Relaxed structures: Imm2 Cu2SnTe3(101) on Pnma Ca3SiO(110)

3 cells of Cu2SnTe3(101) on 2 of Ca3SiO(110), with [31-3] along [1-11]; the film is strained by +3.0% and +2.9% in the plane and −1.9% along its normal. The learned potential PET-MAD placed the film on the substrate, for up to three pairs of terminations. DFT then relaxed up to 6 Å on each side of the interface, with the rest of the substrate held and the rest of the film rigid, and the same atoms of each slab alone.

The interface (108 Ca, 24 Cu, 36 O, 36 Si, 12 Sn and 36 Te atoms), relaxed in r2SCAN+rVV10:
252
Lattice="6.652 11.4833 0 -6.652 11.4833 0 0 0 50.4" pbc="T T F"
Ca -0.414 1.861 6.872
Ca 2.052 4.591 6.917
Ca -0.414 13.344 6.872
Ca 2.053 16.074 6.917
Si -3.466 13.384 6.995
Si 3.186 13.384 6.995
Ca -4.548 10.756 7.119
Ca 2.104 10.756 7.119
O -6.528 11.547 8.156
O 0.124 11.546 8.156
O -3.363 17.154 8.281
O 3.289 17.154 8.281
Ca -1.658 6.782 9.083
Ca -1.658 18.265 9.083
Si 0.106 4.017 9.422
Ca -1.921 12.08 9.387
Ca 4.731 12.08 9.387
Ca -2.882 15.259 9.398
Ca 3.77 15.259 9.398
Si 0.106 15.5 9.422
Ca -5.186 12.829 9.516
Ca 1.466 12.829 9.516
Si -3.42 9.46 9.612
Si 3.232 9.46 9.612
Ca 0.169 9.737 9.61
Ca 0.169 21.22 9.61
Ca 1.819 6.603 9.655
Ca 1.819 18.086 9.655
O -0.032 7.683 10.737
O -0.032 19.166 10.737
O -3.329 13.399 10.849
O 3.323 13.399 10.849
Ca -1.726 8.675 12.038
Ca 4.926 8.675 12.038
Ca 1.708 3.085 12.077
Ca -0.269 5.743 12.081
Ca 1.708 14.569 12.077
Ca -0.269 17.226 12.081
Si -3.305 5.743 12.237
Ca -3.558 11.484 12.155
Si -0.041 11.499 12.188
Ca 3.094 11.484 12.155
Si 6.611 11.499 12.188
Si -3.305 17.227 12.237
Ca 1.626 8.478 12.259
Ca -1.707 14.243 12.268
Ca 4.945 14.244 12.268
Ca 1.626 19.961 12.259
O 0 3.819 13.495
O -3.326 9.56 13.495
O 3.326 9.56 13.495
O 0 15.302 13.495
Ca 1.707 4.877 14.723
Ca 1.707 16.361 14.723
Ca 0.218 1.904 14.846
Si 0.003 7.638 14.835
Ca -1.707 10.67 14.795
Ca 4.945 10.67 14.795
Ca 0.218 13.387 14.846
Si 0.003 19.121 14.835
Ca -3.108 7.649 14.851
Ca 3.544 7.649 14.851
Ca -5.033 10.366 14.902
Ca 1.619 10.366 14.902
Si -3.323 13.398 14.862
Si 3.329 13.398 14.862
Ca -1.619 4.675 14.975
Ca -1.619 16.159 14.975
O 0 11.476 16.202
O -3.326 17.217 16.202
O 3.326 17.217 16.202
O 0 22.959 16.202
Ca 1.619 6.793 17.43
Ca 1.619 18.276 17.43
Si -3.329 9.553 17.542
Si 3.323 9.553 17.542
Ca -1.619 12.585 17.502
Ca 5.033 12.585 17.502
Si -0.003 3.83 17.569
Ca -0.218 9.564 17.558
Ca -4.945 12.281 17.609
Ca 1.707 12.281 17.609
Ca -3.544 15.302 17.553
Si -0.003 15.314 17.569
Ca 3.108 15.302 17.553
Ca -0.218 21.047 17.558
Ca -1.707 6.591 17.682
Ca -1.707 18.074 17.682
O 0 7.649 18.909
O -3.326 13.391 18.909
O 3.326 13.391 18.909
O 0 19.132 18.909
Ca -4.945 8.708 20.137
Ca 1.707 8.708 20.137
Ca -1.707 3.017 20.21
Si 0.003 11.468 20.249
Ca -1.707 14.501 20.21
Si 0.003 22.951 20.249
Si -3.323 5.745 20.276
Ca 0.218 5.734 20.261
Si 3.329 5.745 20.276
Ca -3.108 11.479 20.265
Ca 3.544 11.479 20.265
Ca -5.033 14.196 20.316
Ca 1.619 14.196 20.316
Ca 0.218 17.218 20.261
Ca -1.619 8.506 20.389
Ca -1.619 19.989 20.389
O 0 3.823 21.616
O -3.326 9.564 21.616
O 3.326 9.564 21.616
O 0 15.306 21.616
Ca -5.033 10.623 22.844
Ca 1.619 10.623 22.844
Ca -1.619 4.933 22.917
Ca -1.619 16.416 22.917
Ca -0.218 1.911 22.972
Ca 1.707 4.628 23.023
Ca -3.544 7.649 22.968
Ca 3.108 7.649 22.968
Si -0.003 7.661 22.983
Si -3.329 13.383 22.957
Ca -0.218 13.394 22.972
Si 3.323 13.383 22.957
Ca 1.707 16.111 23.023
Si -0.003 19.144 22.983
Ca -1.707 10.421 23.096
Ca 4.945 10.421 23.096
O 0 11.479 24.323
O -3.326 17.221 24.323
O 3.326 17.221 24.323
O 0 22.963 24.323
Ca -3.183 15.23 25.542
Si -0.001 3.836 25.605
Ca -1.685 6.887 25.646
Si 3.402 9.529 25.65
Si -3.384 9.557 25.605
Si -0.028 15.336 25.555
Ca -1.645 18.193 25.643
Ca -4.995 12.419 25.656
Ca 4.943 12.409 25.68
Ca 1.599 12.632 25.707
Ca 3.377 15.354 25.75
Ca 1.662 18.153 25.663
Ca 0.062 21.044 25.709
Ca 1.683 6.638 25.8
Ca 0.316 9.592 25.779
Ca -1.729 12.212 25.754
O -3.336 13.374 26.972
O 3.351 13.412 27.027
O 0.037 19.077 27.035
O 0.03 7.701 27.079
Ca 1.679 3.069 28.142
Ca -1.555 14.326 28.166
Si 3.345 17.18 28.208
Si -0.023 0.057 28.315
Ca -1.563 2.864 28.311
Ca -0.243 5.783 28.343
Ca 3.382 11.38 28.321
Si 0.077 11.573 28.281
Ca 0.239 17.031 28.308
Si -3.322 17.184 28.256
Ca -4.868 8.597 28.375
Ca -1.66 19.939 28.382
Ca -1.589 8.896 28.457
Ca -3.507 11.625 28.707
Ca 1.796 8.532 28.848
Ca 1.785 14.307 28.873
O -3.341 9.633 29.494
O 0.101 3.893 29.585
O 3.591 9.57 29.635
O -0.182 15.2 29.608
Sn 1.757 4.894 30.782
Si 3.919 13.132 30.755
Si -3.481 13.874 30.754
Ca -1.695 16.401 30.806
Ca 0.24 1.923 31.024
Te -0.258 7.538 30.96
Ca -0.688 13.093 31.129
Sn 0.508 18.874 31.08
Ca -2.461 5.079 31.153
Ca 5.016 10.161 31.28
Sn 1.894 11.454 31.324
Ca -3.61 9.434 31.611
Te 1.922 14.388 32.438
Cu -3.482 12.26 32.463
Cu 4.422 13.952 32.857
Cu 0.847 8.586 33.103
Te -5.764 11.149 33.094
Te -2.699 14.62 33.229
Te -1.182 18.256 33.217
Cu -1.513 8.181 33.338
Te -1.366 10.796 33.291
Te -0.23 3.904 33.361
Te -3.791 6.894 33.352
Cu -0.319 15.732 33.411
Te 2.921 9.965 33.527
Cu -1.626 5.801 34.132
Sn 0.664 7.306 35.383
Cu -1.614 3.514 35.646
Sn 0.694 14.906 35.619
Cu -1.557 11.212 35.839
Sn -5.936 11.12 35.902
Cu 2.938 11.176 35.863
Cu -3.635 15.047 35.925
Cu -1.52 18.826 35.869
Cu -3.712 7.382 35.962
Te 0.713 2.468 36.503
Te 0.665 10.043 36.572
Te 0.711 17.684 36.584
Te -1.663 5.981 36.688
Te 3.085 5.998 36.692
Te -3.567 9.826 36.692
Te 4.989 9.808 36.688
Te -1.663 13.636 36.688
Te 3.085 13.654 36.692
Cu -1.569 6.177 39.244
Cu 5.083 10.005 39.244
Cu -1.569 13.832 39.244
Sn 0.709 2.227 39.336
Cu 2.976 6.163 39.255
Sn 0.709 9.883 39.336
Cu -3.676 9.991 39.255
Cu 2.976 13.819 39.255
Sn 0.709 17.538 39.336
Te 0.704 5.032 39.942
Te 0.704 12.688 39.942
Te 0.704 20.343 39.942
Te -1.675 8.595 40.142
Te 3.089 8.596 40.141
Te -3.563 12.424 40.141
Te 4.977 12.423 40.142
Te -1.675 16.251 40.142
Te 3.089 16.252 40.141
Cu -1.535 8.673 42.731
Cu 2.932 8.677 42.729
Cu -3.72 12.505 42.729
Cu 5.117 12.501 42.731
Cu -1.535 16.329 42.731
Cu 2.932 16.332 42.729
Sn 0.702 4.871 42.833
Sn 0.702 12.527 42.833
Sn 0.702 20.182 42.833
Te -1.638 3.502 43.531
Te -3.617 7.331 43.543
Te 0.7 7.583 43.525
Te -1.638 11.158 43.531
Te 3.035 11.159 43.543
Te -5.952 11.411 43.525
Te -3.617 14.986 43.543
Te 0.7 15.239 43.525
Te -1.638 18.813 43.531

The strained slab of Imm2 Cu2SnTe3(101) alone (24 Cu, 12 Sn and 36 Te atoms), relaxed in r2SCAN+rVV10:
72
Lattice="6.652 11.4833 0 -6.652 11.4833 0 0 0 25.6" pbc="T T F"
Sn 0.774 4.753 6.94
Sn 0.774 12.408 6.94
Sn 0.774 20.064 6.94
Cu -1.473 8.714 8.14
Cu 3.015 8.716 8.14
Cu -3.637 12.543 8.14
Cu 5.179 12.542 8.14
Cu -1.473 16.37 8.141
Cu 3.015 16.371 8.141
Te 0.771 7.495 8.163
Te -5.881 11.322 8.163
Te 0.771 15.15 8.163
Te -1.495 3.563 8.334
Te -3.616 7.391 8.343
Te -1.495 11.218 8.334
Te 3.036 11.219 8.343
Te -3.616 15.047 8.343
Te -1.495 18.874 8.334
Cu -1.493 3.576 10.898
Cu -3.608 7.412 10.908
Cu -1.493 11.231 10.898
Cu 3.044 11.24 10.908
Cu -3.608 15.068 10.908
Cu -1.493 18.887 10.898
Sn 0.769 7.301 10.973
Sn -5.883 11.128 10.973
Sn 0.769 14.956 10.973
Te 0.773 2.482 11.614
Te 0.774 10.137 11.614
Te 0.774 17.793 11.614
Te -1.602 6.011 11.806
Te 3.147 6.029 11.809
Te 5.05 9.839 11.806
Te -3.505 9.857 11.809
Te -1.602 13.667 11.806
Te 3.147 13.685 11.809
Cu -1.508 6.207 14.362
Cu 3.038 6.194 14.372
Cu -3.614 10.021 14.372
Cu 5.144 10.035 14.362
Cu 3.038 13.849 14.372
Cu -1.507 13.863 14.362
Sn 0.771 2.258 14.453
Sn 0.771 9.914 14.453
Sn 0.771 17.569 14.453
Te 0.765 5.063 15.059
Te 0.765 12.718 15.059
Te 0.765 20.374 15.059
Te -1.613 8.626 15.259
Te 3.151 8.627 15.259
Te -3.501 12.454 15.259
Te 5.039 12.454 15.259
Te -1.613 16.281 15.259
Te 3.151 16.282 15.259
Cu -1.473 8.704 17.848
Cu 2.994 8.707 17.846
Cu -3.658 12.535 17.846
Cu 5.179 12.532 17.848
Cu -1.473 16.36 17.848
Cu 2.994 16.363 17.846
Sn 0.763 4.902 17.95
Sn 0.764 12.557 17.95
Sn 0.764 20.213 17.95
Te -1.576 3.533 18.648
Te 0.762 7.614 18.642
Te -1.576 11.188 18.648
Te -5.89 11.442 18.642
Te 0.762 15.27 18.642
Te -1.576 18.844 18.648
Te -3.556 7.361 18.66
Te 3.096 11.189 18.66
Te -3.556 15.017 18.66

The interface (108 Ca, 24 Cu, 36 O, 36 Si, 12 Sn and 36 Te atoms), relaxed in r2SCAN+rVV10:
252
Lattice="6.652 11.4833 0 -6.652 11.4833 0 0 0 50.4" pbc="T T F"
Ca 2.184 4.585 6.756
Si -3.338 13.389 6.829
Si 3.314 13.389 6.829
Ca 2.184 16.068 6.756
Ca -0.356 1.978 6.906
Ca -0.356 13.462 6.906
Ca -2.307 10.701 7.063
Ca 4.345 10.701 7.063
O -0.299 11.503 8.08
O 6.353 11.503 8.08
O -3.356 17.12 8.224
O 3.296 17.12 8.224
Ca -1.665 6.734 9.08
Ca -4.895 12.466 9.142
Ca 1.757 12.466 9.142
Ca -1.665 18.217 9.08
Ca 0.248 9.638 9.338
Ca -2.93 15.206 9.328
Ca 3.722 15.206 9.328
Ca 0.248 21.121 9.338
Si 0.124 3.856 9.411
Si 0.124 15.339 9.411
Ca 1.812 6.502 9.614
Si -3.322 9.512 9.576
Si 3.33 9.512 9.576
Ca 1.812 17.986 9.614
Ca -1.593 12.27 9.751
Ca 5.059 12.27 9.751
O 0.019 7.655 10.663
O 0.02 19.138 10.663
O -3.321 13.365 10.805
O 3.331 13.365 10.805
Ca 1.633 2.977 11.935
Ca 1.633 14.46 11.935
Ca -1.65 8.704 11.992
Ca 5.002 8.704 11.992
Ca -0.243 5.728 12.054
Ca -3.593 11.475 12.139
Ca 3.059 11.475 12.139
Ca -0.242 17.211 12.054
Si -3.294 5.72 12.176
Ca 1.676 8.475 12.17
Si 0.006 11.464 12.176
Ca -1.707 14.243 12.231
Ca 4.945 14.244 12.231
Si -3.294 17.203 12.176
Ca 1.677 19.958 12.17
Si 0.006 22.947 12.176
O 0 3.819 13.459
O -3.326 9.56 13.459
O 3.326 9.56 13.459
O 0 15.302 13.459
Ca 1.707 4.877 14.686
Ca 1.707 16.361 14.686
Ca 0.218 1.904 14.81
Ca -3.108 7.649 14.814
Si 0.003 7.638 14.799
Ca 3.544 7.649 14.814
Ca -1.707 10.67 14.759
Ca 4.945 10.67 14.759
Si -3.323 13.398 14.825
Ca 0.218 13.387 14.81
Si 3.329 13.398 14.825
Si 0.003 19.121 14.799
Ca -1.619 4.675 14.938
Ca -5.033 10.366 14.865
Ca 1.619 10.366 14.865
Ca -1.619 16.159 14.938
O 0 11.476 16.166
O -3.326 17.217 16.166
O 3.326 17.217 16.166
O 0 22.959 16.166
Ca 1.619 6.793 17.393
Ca 1.619 18.276 17.393
Si -0.003 3.83 17.533
Si -3.329 9.553 17.506
Ca -0.218 9.564 17.522
Si 3.323 9.553 17.506
Ca -1.619 12.585 17.466
Ca 5.033 12.585 17.466
Ca -3.544 15.302 17.517
Si -0.003 15.314 17.533
Ca 3.108 15.302 17.517
Ca -0.218 21.047 17.522
Ca -1.707 6.591 17.645
Ca -4.945 12.281 17.573
Ca 1.707 12.281 17.573
Ca -1.707 18.074 17.645
O 0 7.649 18.873
O -3.326 13.391 18.873
O 3.326 13.391 18.873
O 0 19.132 18.873
Ca -4.945 8.708 20.101
Ca 1.707 8.708 20.101
Ca -1.707 3.017 20.173
Si -3.323 5.745 20.24
Ca 0.218 5.734 20.224
Si 3.329 5.745 20.24
Ca -3.108 11.479 20.229
Si 0.003 11.468 20.213
Ca 3.544 11.479 20.229
Ca -1.707 14.501 20.173
Ca 0.218 17.218 20.224
Si 0.003 22.951 20.213
Ca -5.033 14.196 20.28
Ca 1.619 14.196 20.28
Ca -1.619 8.506 20.352
Ca -1.619 19.989 20.352
O 0 3.823 21.58
O -3.326 9.564 21.58
O 3.326 9.564 21.58
O 0 15.306 21.58
Ca -5.033 10.623 22.808
Ca 1.619 10.623 22.808
Ca -0.218 1.911 22.936
Ca -1.619 4.933 22.88
Ca -3.544 7.649 22.931
Ca 3.108 7.649 22.931
Si -0.003 7.661 22.947
Si -3.329 13.383 22.92
Ca -0.218 13.394 22.936
Si 3.323 13.383 22.92
Ca -1.619 16.416 22.88
Si -0.003 19.144 22.947
Ca 1.707 4.628 22.987
Ca 1.707 16.111 22.987
Ca -1.707 10.421 23.059
Ca 4.945 10.421 23.059
O 0 11.479 24.287
O -3.326 17.221 24.287
O 3.326 17.221 24.287
O 0 22.963 24.287
Ca -1.684 6.808 25.549
Ca -4.93 12.46 25.498
Ca 1.709 12.556 25.511
Si -0.022 15.315 25.549
Si 0.009 3.819 25.56
Si -3.329 9.569 25.564
Si 3.316 9.58 25.589
Ca -1.68 12.372 25.642
Ca -3.109 15.322 25.618
Ca -1.705 18.322 25.634
Ca 0.179 9.535 25.675
Ca 3.548 15.317 25.651
Ca 1.647 6.627 25.753
Ca 5.037 12.384 25.76
Ca 1.617 18.106 25.789
Ca 0.143 21.066 25.79
O -3.294 13.341 26.936
O 3.354 13.412 26.965
O -0.06 7.612 27.076
O -0.096 19.149 27.169
Si -0.001 11.506 27.935
Ca 1.647 2.91 28.014
Si 3.299 17.216 28.044
Si 3.237 5.743 28.144
Ca 1.68 14.588 28.215
Ca -0.222 5.545 28.307
Ca -1.943 8.475 28.276
Ca -3.53 11.307 28.35
Si -6.629 11.489 28.254
Ca 3.124 11.485 28.311
Ca 4.702 8.712 28.41
Ca -1.646 14.183 28.441
Ca -0.361 17.146 28.475
Ca -1.551 2.698 28.632
Ca 1.445 8.522 28.744
Ca 1.375 20.058 28.865
O -0.021 15.239 29.451
O 0.4 3.659 29.629
O -3.431 9.429 29.56
O 3.086 9.68 29.579
Sn -0.608 11.308 30.383
Si 3.048 13.542 30.632
Ca 2.015 4.985 30.72
Si -2.744 12.894 30.895
Ca 3.201 16.935 30.875
Ca 0.874 1.543 31
Te -0.617 7.133 31.036
Ca 0.104 14.384 31.428
Sn -1.152 18.889 31.525
Ca -2.816 9.444 31.639
Ca 2.973 10.572 31.58
Sn 4.987 14.297 32.212
Cu -3.24 14.527 32.461
Cu 2.559 13.5 32.867
Te -1.485 16.395 32.985
Te 1.365 19.36 33.027
Cu 0.948 6.462 33.114
Cu -5.402 10.414 33.108
Te 5.583 11.424 33.18
Te 3.033 7.918 33.33
Cu -1.472 6.321 33.413
Te -3.392 11.954 33.354
Te 1.127 3.93 33.483
Te 0.73 11.954 33.543
Te 3.348 15.991 33.785
Cu 1.812 9.836 34.424
Sn -1.088 7.7 35.596
Sn -1.072 15.419 35.783
Cu 3.336 7.599 35.922
Cu 1.274 19.062 35.856
Cu 1.225 3.76 36.043
Sn 5.587 11.5 36.049
Cu -3.327 11.429 36.148
Cu 1.143 11.475 36.129
Cu 3.415 15.284 36.264
Te -1.027 20.143 36.584
Te -0.983 4.967 36.742
Te -1.093 12.575 36.703
Te -3.443 8.989 36.844
Te 1.305 8.972 36.848
Te -5.347 12.8 36.848
Te 3.209 12.817 36.844
Te -3.443 16.645 36.844
Te 1.305 16.627 36.848
Cu -3.349 8.793 39.4
Cu 1.196 8.807 39.411
Cu -5.456 12.635 39.411
Cu 3.303 12.621 39.4
Cu -3.349 16.449 39.4
Cu 1.196 16.463 39.411
Sn -1.071 5.087 39.492
Sn -1.071 12.743 39.492
Sn -1.071 20.398 39.492
Te -1.076 2.283 40.098
Te -1.076 9.938 40.098
Te -1.076 17.594 40.098
Te -3.455 6.375 40.298
Te 1.309 6.374 40.298
Te -5.343 10.202 40.298
Te 3.197 10.203 40.298
Te -3.455 14.03 40.298
Te 1.309 14.03 40.298
Cu -3.315 6.297 42.887
Cu 1.152 6.293 42.885
Cu -5.5 10.121 42.885
Cu 3.337 10.124 42.887
Cu 1.152 13.949 42.885
Cu -3.315 13.952 42.887
Sn -1.078 2.443 42.989
Sn -1.078 10.099 42.989
Sn -1.078 17.755 42.989
Te 1.254 3.812 43.699
Te -1.08 7.387 43.681
Te 3.234 7.64 43.687
Te 5.572 11.214 43.681
Te -3.418 11.468 43.687
Te 1.254 11.467 43.699
Te -1.08 15.042 43.681
Te 3.234 15.296 43.687
Te 1.254 19.123 43.699

The interface (108 Ca, 24 Cu, 36 O, 36 Si, 12 Sn and 36 Te atoms), relaxed in r2SCAN+rVV10:
252
Lattice="6.652 11.4833 0 -6.652 11.4833 0 0 0 50.4" pbc="T T F"
Ca -3.719 7.651 6.884
Ca 2.933 7.651 6.884
Ca -1.254 10.337 6.9
Ca 5.398 10.337 6.9
Si -0.143 7.644 6.977
Si -0.143 19.127 6.977
Ca -1.253 5.028 7.086
Ca -1.253 16.512 7.086
O -3.201 5.813 8.141
O -3.201 17.296 8.141
O -0.02 11.402 8.27
O -0.02 22.885 8.27
Ca -4.951 12.504 9.036
Ca 1.701 12.504 9.036
Ca 1.383 6.289 9.296
Ca 1.383 17.773 9.296
Ca 0.448 9.506 9.393
Si -3.207 9.744 9.429
Si 3.445 9.744 9.429
Ca 0.448 20.99 9.393
Ca -1.86 7.083 9.539
Ca -1.86 18.567 9.539
Si -0.096 3.702 9.572
Si -0.096 15.185 9.572
Ca -3.143 15.466 9.589
Ca 3.509 15.466 9.589
Ca -1.482 12.344 9.654
Ca 5.17 12.344 9.654
O -3.353 13.413 10.71
O 3.299 13.413 10.71
O 0.043 7.637 10.826
O 0.043 19.12 10.826
Ca 1.576 2.887 11.988
Ca 1.576 14.37 11.988
Ca -0.216 5.733 12.137
Ca -4.82 8.356 12.12
Ca 1.832 8.356 12.12
Ca -1.46 8.861 12.15
Ca -3.582 11.461 12.056
Ca 3.07 11.461 12.056
Ca -0.216 17.216 12.137
Ca -1.459 20.344 12.15
Si -6.625 11.511 12.239
Si 0.027 11.511 12.239
Ca -1.707 14.243 12.249
Ca 4.945 14.244 12.249
Si -3.331 17.189 12.157
Si 3.321 17.189 12.157
O 0 3.819 13.477
O -3.326 9.56 13.477
O 3.326 9.56 13.477
O 0 15.302 13.477
Ca 1.707 4.877 14.705
Ca 1.707 16.361 14.705
Ca 0.218 1.904 14.828
Ca -3.108 7.649 14.833
Si 0.003 7.638 14.817
Ca 3.544 7.649 14.833
Ca -1.707 10.67 14.777
Ca 4.945 10.67 14.777
Si -3.323 13.398 14.844
Ca 0.218 13.387 14.828
Si 3.329 13.398 14.844
Si 0.003 19.121 14.817
Ca -5.033 10.366 14.884
Ca 1.619 10.366 14.884
Ca -1.619 4.675 14.956
Ca -1.619 16.159 14.956
O 0 11.476 16.184
O -3.326 17.217 16.184
O 3.326 17.217 16.184
O 0 22.959 16.184
Ca 1.619 6.793 17.412
Ca 1.619 18.276 17.412
Si -3.329 9.553 17.524
Ca -0.218 9.564 17.54
Si 3.323 9.553 17.524
Ca -1.619 12.585 17.484
Ca 5.033 12.585 17.484
Ca -3.544 15.302 17.535
Ca 3.108 15.302 17.535
Ca -0.218 21.047 17.54
Si -0.003 3.83 17.551
Ca -4.945 12.281 17.591
Ca 1.707 12.281 17.591
Si -0.003 15.314 17.551
Ca -1.707 6.591 17.664
Ca -1.707 18.074 17.664
O 0 7.649 18.891
O -3.326 13.391 18.891
O 3.326 13.391 18.891
O 0 19.132 18.891
Ca -4.945 8.708 20.119
Ca 1.707 8.708 20.119
Ca -1.707 3.017 20.192
Ca 0.218 5.734 20.242
Ca -3.108 11.479 20.247
Si 0.003 11.468 20.231
Ca 3.544 11.479 20.247
Ca -1.707 14.501 20.192
Ca 0.218 17.218 20.242
Si 0.003 22.951 20.231
Si -3.323 5.745 20.258
Si 3.329 5.745 20.258
Ca -5.033 14.196 20.298
Ca 1.619 14.196 20.298
Ca -1.619 8.506 20.371
Ca -1.619 19.989 20.371
O 0 3.823 21.598
O -3.326 9.564 21.598
O 3.326 9.564 21.598
O 0 15.306 21.598
Ca -5.033 10.623 22.826
Ca 1.619 10.623 22.826
Ca -1.619 4.933 22.899
Ca -3.544 7.649 22.95
Ca 3.108 7.649 22.95
Si -3.329 13.383 22.939
Si 3.323 13.383 22.939
Ca -1.619 16.416 22.899
Ca -0.218 1.911 22.954
Ca 1.707 4.628 23.005
Si -0.003 7.661 22.965
Ca -0.218 13.394 22.954
Ca 1.707 16.111 23.005
Si -0.003 19.144 22.965
Ca -1.707 10.421 23.078
Ca 4.945 10.421 23.078
O 0 11.479 24.305
O -3.326 17.221 24.305
O 3.326 17.221 24.305
O 0 22.963 24.305
Ca -4.921 12.515 25.526
Si 0.062 3.781 25.582
Ca 1.593 6.638 25.602
Ca -1.734 6.915 25.635
Si -3.337 9.603 25.624
Si 3.327 9.593 25.623
Ca 1.725 12.531 25.554
Si -0.026 15.292 25.554
Ca 3.622 15.273 25.642
Ca 0.097 9.613 25.673
Ca -1.59 12.455 25.727
Ca -3.217 15.346 25.703
Ca -1.687 18.242 25.667
Ca 0.215 21.002 25.659
Ca 5.073 12.361 25.827
Ca 1.571 17.973 25.752
O -0.011 7.689 26.94
O -3.32 13.404 27.028
O 3.385 13.402 27.026
O -0.002 19.127 27.074
Si -3.208 5.679 28.065
Ca 0.035 5.638 28.223
Si 3.283 5.814 28.18
Ca 1.706 8.538 28.237
Ca 4.939 8.772 28.248
Ca -3.333 11.416 28.25
Si 0.043 11.531 28.181
Ca 1.638 14.507 28.219
Ca 3.131 11.473 28.342
Ca 1.621 2.837 28.36
Si -0.003 22.92 28.377
Ca -4.88 8.486 28.504
Ca -1.645 14.35 28.459
Ca -1.565 8.902 28.596
Ca -1.616 2.814 28.723
Ca -0.271 17.348 28.741
O 0.016 15.334 29.374
O 0.127 3.817 29.522
O -3.457 9.743 29.588
O 3.146 9.556 29.66
Sn -2.335 6.36 30.372
Si 0.101 7.38 30.595
Sn 5.292 10.652 30.819
Si -0.181 19.476 30.866
Ca 3.375 7.466 30.967
Ca 1.3 10.623 30.974
Te 3.134 13.386 30.952
Ca -4.781 10.472 31.231
Ca 0.235 14.818 31.407
Ca 0.737 4.396 31.523
Sn -2.662 13.233 31.821
Cu -0.525 17.69 32.393
Te -2.721 16.115 32.549
Ca -4.108 7.146 32.766
Cu 0.316 7.402 32.86
Te 0.514 1.534 33.019
Cu 4.743 14.097 33.235
Te -2.596 9.701 33.402
Te -0.116 12.533 33.409
Cu 2.299 13.766 33.41
Te -0.085 20.119 33.449
Te -1.385 5.446 33.484
Te 2.229 8.96 33.493
Cu -0.09 9.931 33.669
Te 1.316 16.203 33.699
Cu -3.865 12.004 33.81
Sn 3.65 12.869 35.503
Cu -5.397 13.023 35.623
Sn -3.01 16.641 35.659
Cu 1.333 9.19 35.932
Cu -0.714 13.011 35.917
Cu -0.76 5.312 36.005
Sn -3.011 9.167 36.149
Cu -0.795 20.644 36.123
Cu 1.455 16.796 36.158
Te -3.066 12.041 36.493
Te 3.607 7.99 36.621
Te 3.682 15.594 36.68
Te 1.262 3.945 36.788
Te -0.641 7.79 36.791
Te 1.262 11.6 36.788
Te 6.011 11.618 36.791
Te -0.641 15.446 36.791
Te 1.262 19.256 36.788
Cu 1.357 4.141 39.344
Cu 1.357 11.797 39.344
Cu 1.357 19.452 39.344
Sn 3.635 7.847 39.435
Cu -0.75 7.955 39.354
Sn -3.017 11.675 39.435
Cu 5.902 11.783 39.354
Sn 3.635 15.503 39.435
Cu -0.75 15.611 39.354
Te -3.022 6.824 40.041
Te 3.63 10.652 40.041
Te -3.022 14.48 40.041
Te -0.637 2.733 40.241
Te 1.251 6.56 40.242
Te -5.401 10.387 40.242
Te -0.637 10.388 40.241
Te 1.251 14.215 40.242
Te -0.637 18.044 40.241
Cu -0.794 2.813 42.828
Cu 1.391 6.638 42.83
Cu -5.261 10.466 42.83
Cu -0.794 10.469 42.828
Cu 1.391 14.293 42.83
Cu -0.794 18.124 42.828
Sn -3.024 6.663 42.932
Sn 3.628 10.491 42.932
Sn -3.024 14.319 42.932
Te -0.691 5.295 43.642
Te 1.288 9.122 43.631
Te -3.026 9.376 43.625
Te -5.364 12.95 43.631
Te -0.691 12.95 43.642
Te 3.626 13.203 43.625
Te 1.288 16.777 43.631
Te -3.026 17.031 43.625
Te -0.691 20.606 43.642
